Relaxed surfaces of PtSnTe (Pca21)

Miller indices refer to the conventional cell with roughly a = 6.5 Å, b = 6.5 Å, c = 6.5 Å. A slab's termination, or an adsorbate's site, needn't be the most stable one. Unless it was free, the lattice is the bulk crystal's, which may come from another functional.

A (010) slab with O added as an adsorbate (1 O, 8 Pt, 8 Sn and 8 Te atoms), relaxed in RPBE with the first 12 atoms held:
25
Lattice="6.6259 0 0 0 6.6401 0 0 0 25.8889" pbc="T T F"
Te 5.557 0.889 5.899
Te 2.244 2.431 5.899
Pt 3.193 0.069 6.889
Pt 6.506 3.251 6.889
Sn 4.044 4.194 7.463
Sn 0.731 5.766 7.463
Sn 4.344 0.909 9.185
Sn 1.031 2.411 9.185
Pt 3.413 3.328 9.989
Pt 0.1 6.632 9.989
Te 5.914 4.144 10.804
Te 2.601 5.816 10.804
Te 5.915 0.835 12.569
Te 2.61 2.506 12.59
Pt 3.42 0.01 13.392
Pt 0.112 3.317 13.432
Sn 4.364 4.246 14.208
Sn 1.031 5.737 14.185
Sn 4.108 0.856 15.907
Sn 0.914 2.312 15.883
Pt 3.313 3.386 16.508
Pt 6.548 6.503 16.499
Te 2.281 5.76 17.512
O 0.101 3.025 17.672
Te 5.389 4.448 17.798

A (010) slab with O added as an adsorbate (1 O, 8 Pt, 8 Sn and 8 Te atoms), relaxed in RPBE with the first 12 atoms held:
25
Lattice="6.6259 0 0 0 6.6401 0 0 0 25.8889" pbc="T T F"
Te 5.557 0.889 5.899
Te 2.244 2.431 5.899
Pt 3.193 0.069 6.889
Pt 6.506 3.251 6.889
Sn 4.044 4.194 7.463
Sn 0.731 5.766 7.463
Sn 4.344 0.909 9.185
Sn 1.031 2.411 9.185
Pt 3.413 3.328 9.989
Pt 0.1 6.632 9.989
Te 5.914 4.144 10.804
Te 2.601 5.816 10.804
Te 5.876 0.846 12.537
Te 2.601 2.462 12.593
Pt 0.091 3.352 13.382
Pt 3.433 6.568 13.442
Sn 1 5.813 14.118
Sn 4.333 4.143 14.342
O 0.365 0.599 15.597
Sn 0.87 2.608 15.84
Sn 4.025 0.412 16.094
Pt 3.352 3.003 16.667
Pt 6.319 5.683 16.814
Te 2.24 5.281 17.694
Te 5.646 3.457 17.933

A (010) slab (8 Pt, 8 Sn and 8 Te atoms), relaxed in RPBE with the first 12 atoms held:
24
Lattice="6.6259 0 0 0 6.6401 0 0 0 25.8889" pbc="T T F"
Te 5.557 0.889 5.899
Te 2.244 2.431 5.899
Pt 3.193 0.069 6.889
Pt 6.506 3.251 6.889
Sn 4.044 4.194 7.463
Sn 0.731 5.766 7.463
Sn 4.344 0.909 9.185
Sn 1.031 2.411 9.185
Pt 3.413 3.328 9.989
Pt 0.1 6.632 9.989
Te 5.914 4.144 10.804
Te 2.601 5.816 10.804
Te 5.915 0.822 12.587
Te 2.602 2.497 12.586
Pt 3.413 0.007 13.402
Pt 0.1 3.312 13.402
Sn 4.345 4.229 14.208
Sn 1.032 5.729 14.209
Sn 4.045 0.873 15.928
Sn 0.731 2.445 15.927
Pt 3.192 3.386 16.5
Pt 6.505 6.573 16.502
Te 5.555 4.212 17.488
Te 2.242 5.746 17.488

A (010) slab with CO added as an adsorbate (1 C, 1 O, 8 Pt, 8 Sn and 8 Te atoms), relaxed in RPBE with the first 12 atoms held:
26
Lattice="6.6259 0 0 0 6.6401 0 0 0 25.8889" pbc="T T F"
Te 5.557 0.889 5.899
Te 2.244 2.431 5.899
Pt 3.193 0.069 6.889
Pt 6.506 3.251 6.889
Sn 4.044 4.194 7.463
Sn 0.731 5.766 7.463
Sn 4.344 0.909 9.185
Sn 1.031 2.411 9.185
Pt 3.413 3.328 9.989
Pt 0.1 6.632 9.989
Te 5.914 4.144 10.804
Te 2.601 5.816 10.804
Te 5.897 0.825 12.568
Te 2.585 2.486 12.571
Pt 0.103 3.34 13.379
Pt 3.376 6.626 13.391
Sn 4.327 4.221 14.14
Sn 0.941 5.798 14.305
Sn 4.097 0.862 15.869
Sn 0.844 2.536 15.875
Pt 3.312 3.392 16.482
Pt 6.622 0.056 16.748
Te 5.675 4.176 17.478
Te 2.478 5.746 17.583
C 6.247 0.714 18.53
O 6.073 1.017 19.63
